Relaxed crystal structures

Rb2NbBr4F2 (C2/m), relaxed in r2SCAN+rVV10:
{"group": "C2/m", "cell": {"a": 9.253, "b": 10.51, "c": 6.949, "beta": 130.17}, "sites": [["Rb", "4g", 0, 0.2118, 0], ["Nb", "2c", 0, 0, 0.5], ["Br", "4h", 0, 0.2491, 0.5], ["Br", "4i", 0.2901, 0, 0.9813], ["F", "4i", 0.1555, 0, 0.4089]]}

RbNb3S6 (P-62m), relaxed in r2SCAN+rVV10:
{"group": "P-62m", "cell": {"a": 5.817, "c": 8.369}, "sites": [["Rb", "1a", 0, 0, 0], ["Nb", "3g", 0.3302, 0, 0.5], ["S", "6i", 0.663, 0, 0.3153]]}

Rb2AgNbS4 (Fddd), relaxed in r2SCAN+rVV10:
{"group": "Fddd", "origin": 2, "cell": {"a": 5.846, "b": 13.424, "c": 23.578}, "sites": [["Nb", "8a", 0.125, 0.125, 0.125], ["Ag", "8b", 0.625, 0.125, 0.125], ["Rb", "16g", 0.125, 0.125, 0.4483], ["S", "32h", 0.9045, 0.2271, 0.181]]}

RbAg2NbS4 (Pma2), relaxed in r2SCAN+rVV10:
{"group": "Pma2", "cell": {"a": 13.307, "b": 5.92, "c": 5.925}, "sites": [["Nb", "2a", 0, 0, 0], ["Ag", "2a", 0, 0, 0.5014], ["Ag", "2b", 0, 0.5, -0.0055], ["S", "4d", 0.1049, 0.2198, 0.221], ["S", "4d", 0.1058, 0.7807, 0.7818], ["Rb", "2c", 0.25, 0.7123, 0.2879]]}

RbNbTeO6 (P312), relaxed in r2SCAN+rVV10:
{"group": "P312", "cell": {"a": 5.305, "c": 6.139}, "sites": [["Rb", "1a", 0, 0, 0], ["Nb", "1d", "1/3", "2/3", 0.5], ["Te", "1f", "2/3", "1/3", 0.5], ["O", "6l", 0.3981, 0.0092, 0.3218]]}

RbRh2NbO6 (P6322), relaxed in r2SCAN+rVV10:
{"group": "P6_322", "cell": {"a": 5.246, "c": 13.387}, "sites": [["Rb", "2a", 0, 0, 0], ["Rh", "2b", 0, 0, 0.25], ["Nb", "2c", "1/3", "2/3", 0.25], ["Rh", "2d", "2/3", "1/3", 0.25], ["O", "12i", 0.6612, 0.6665, 0.1717]]}

RbGa2NbO6 (P6322), relaxed in r2SCAN+rVV10:
{"group": "P6_322", "cell": {"a": 5.172, "c": 13.488}, "sites": [["Rb", "2a", 0, 0, 0], ["Ga", "2b", 0, 0, 0.25], ["Nb", "2c", "1/3", "2/3", 0.25], ["Ga", "2d", "2/3", "1/3", 0.25], ["O", "12i", 0.668, 0.6674, 0.175]]}

Rb3Ag3Nb2S8 (C2), relaxed in r2SCAN+rVV10:
{"group": "C2", "cell": {"a": 24.325, "b": 5.903, "c": 7.222, "beta": 121.45}, "sites": [["Ag", "2a", 0, 0, 0], ["Nb", "4c", 0.8676, 0.0035, 0.9256], ["Ag", "4c", 0.8689, 0.502, 0.9075], ["S", "4c", 0.8371, 0.2337, 0.1111], ["S", "4c", 0.952, 0.7824, 0.1866], ["S", "4c", 0.781, 0.788, 0.6993], ["S", "4c", 0.8988, 0.2087, 0.7196], ["Rb", "2b", 0, 0.2831, 0.5], ["Rb", "4c", 0.8181, 0.7381, 0.3207]]}

RbAg2NbS4 (P1), relaxed in r2SCAN+rVV10:
{"group": "P1", "cell": {"a": 12.47, "b": 5.996, "c": 6.829, "alpha": 78.35, "beta": 116.91, "gamma": 85.64}, "sites": [["Ag", "1a", 0, 0, 0], ["Nb", "1a", 0.7368, 0.1403, 0.8856], ["Nb", "1a", 0.2583, 0.8876, 0.0926], ["Ag", "1a", 0.7491, 0.635, 0.8855], ["Ag", "1a", 0.2582, 0.3904, 0.0847], ["Ag", "1a", 0.4578, 0.2797, 0.7183], ["S", "1a", 0.6542, 0.3415, 0.0549], ["S", "1a", 0.3277, 0.1358, 0.891], ["S", "1a", 0.8787, 0.8361, 0.186], ["S", "1a", 0.0958, 0.7616, 0.8292], ["S", "1a", 0.588, -0.0014, 0.6233], ["S", "1a", 0.4117, 0.5828, 0.3516], ["S", "1a", 0.8329, 0.3659, 0.7224], ["S", "1a", 0.1973, 0.0726, 0.3], ["Rb", "1a", 0.0208, 0.3007, 0.4765], ["Rb", "1a", 0.6185, 0.7865, 0.2465]]}

Rb2AgNbS4 (Pccm), relaxed in r2SCAN+rVV10:
{"group": "Pccm", "cell": {"a": 5.956, "b": 5.738, "c": 13.072}, "sites": [["Nb", "2e", 0, 0, 0.25], ["Ag", "2f", 0.5, 0, 0.25], ["S", "8r", 0.2173, 0.2306, 0.1462], ["Rb", "4q", 0.2683, 0.7309, 0]]}

RbAg2NbS4 (C2), relaxed in r2SCAN+rVV10:
{"group": "C2", "cell": {"a": 5.982, "b": 24.908, "c": 5.921, "beta": 87.99}, "sites": [["Ag", "2a", 0, 0, 0], ["Nb", "2a", 0, 0.1207, 0], ["Nb", "2a", 0, 0.8824, 0], ["Ag", "2a", 0, 0.6197, 0], ["Ag", "2a", 0, 0.3893, 0], ["Ag", "2b", 0, 0.1195, 0.5], ["S", "4c", 0.2159, 0.1778, 0.2154], ["S", "4c", 0.2305, 0.067, 0.7697], ["S", "4c", 0.2027, 0.9339, 0.2416], ["S", "4c", 0.2315, 0.8271, 0.7819], ["Rb", "4c", 0.239, 0.2629, 0.7208]]}

RbAg2NbS4 (C2), relaxed in r2SCAN:
{"group": "C2", "cell": {"a": 6.04, "b": 25.219, "c": 6.017, "beta": 87.98}, "sites": [["Ag", "2a", 0, 0, 0], ["Nb", "2a", 0, 0.1206, 0], ["Nb", "2a", 0, 0.8826, 0], ["Ag", "2a", 0, 0.6197, 0], ["Ag", "2a", 0, 0.3888, 0], ["Ag", "2b", 0, 0.1191, 0.5], ["S", "4c", 0.2134, 0.1766, 0.2138], ["S", "4c", 0.2276, 0.0677, 0.7734], ["S", "4c", 0.2025, 0.9336, 0.2346], ["S", "4c", 0.229, 0.8276, 0.786], ["Rb", "4c", 0.2363, 0.2645, 0.7215]]}

RbAg2NbS4 (C2/m), relaxed in r2SCAN:
{"group": "C2/m", "cell": {"a": 6.013, "b": 25.023, "c": 5.781, "beta": 92.31}, "sites": [["Nb", "4g", 0, 0.133, 0], ["Ag", "4g", 0, 0.6311, 0], ["Ag", "4g", 0, 0.2538, 0], ["S", "8j", 0.2229, 0.0778, 0.2261], ["S", "8j", 0.7925, 0.1847, 0.2455], ["Rb", "4i", 0.2614, 0, 0.7315]]}

RbAg2NbS4 (P-1), relaxed in r2SCAN:
{"group": "P-1", "cell": {"a": 6.008, "b": 12.73, "c": 7.713, "alpha": 51.19, "beta": 91.21, "gamma": 74.77}, "sites": [["Nb", "2i", 0.629, 0.2089, 0.0613], ["Ag", "2i", 0.1331, 0.2062, 0.0897], ["Ag", "2i", 0.7612, 0.9891, 0.9982], ["S", "2i", 0.8374, 0.2089, 0.3076], ["S", "2i", 0.292, 0.4094, 0.8607], ["S", "2i", 0.543, -0.0038, 0.2778], ["S", "2i", 0.8315, 0.2327, 0.7884], ["Rb", "2i", 0.3174, 0.3825, 0.3586]]}

RbAg2NbSe4 (C2/m), relaxed in r2SCAN:
{"group": "C2/m", "cell": {"a": 6.132, "b": 25.693, "c": 6.043, "beta": 91.67}, "sites": [["Nb", "4g", 0, 0.1339, 0], ["Ag", "4g", 0, 0.6346, 0], ["Ag", "4g", 0, 0.2529, 0], ["Se", "8j", 0.2269, 0.0782, 0.2326], ["Se", "8j", 0.7888, 0.1862, 0.2576], ["Rb", "4i", 0.2629, 0, 0.7406]]}

RbAg2NbS4 (C2/m), relaxed in r2SCAN+rVV10:
{"group": "C2/m", "cell": {"a": 5.966, "b": 24.927, "c": 5.528, "beta": 91.22}, "sites": [["Nb", "4g", 0, 0.1336, 0], ["Ag", "4g", 0, 0.6316, 0], ["Ag", "4g", 0, 0.254, 0], ["S", "8j", 0.2201, 0.0782, 0.236], ["S", "8j", 0.7875, 0.1853, 0.2591], ["Rb", "4i", 0.2651, 0, 0.7349]]}

RbAg2NbS4 (P-1), relaxed in r2SCAN+rVV10:
{"group": "P-1", "cell": {"a": 5.97, "b": 12.403, "c": 7.487, "alpha": 51.23, "beta": 90.76, "gamma": 74.93}, "sites": [["Nb", "2i", 0.6356, 0.2096, 0.0699], ["Ag", "2i", 0.1402, 0.2048, 0.1049], ["Ag", "2i", 0.7634, 0.9926, 0.9884], ["S", "2i", 0.8409, 0.2057, 0.3294], ["S", "2i", 0.2993, 0.4134, 0.8694], ["S", "2i", 0.5483, 0.9916, 0.2851], ["S", "2i", 0.8398, 0.2401, 0.784], ["Rb", "2i", 0.3013, 0.3831, 0.3763]]}
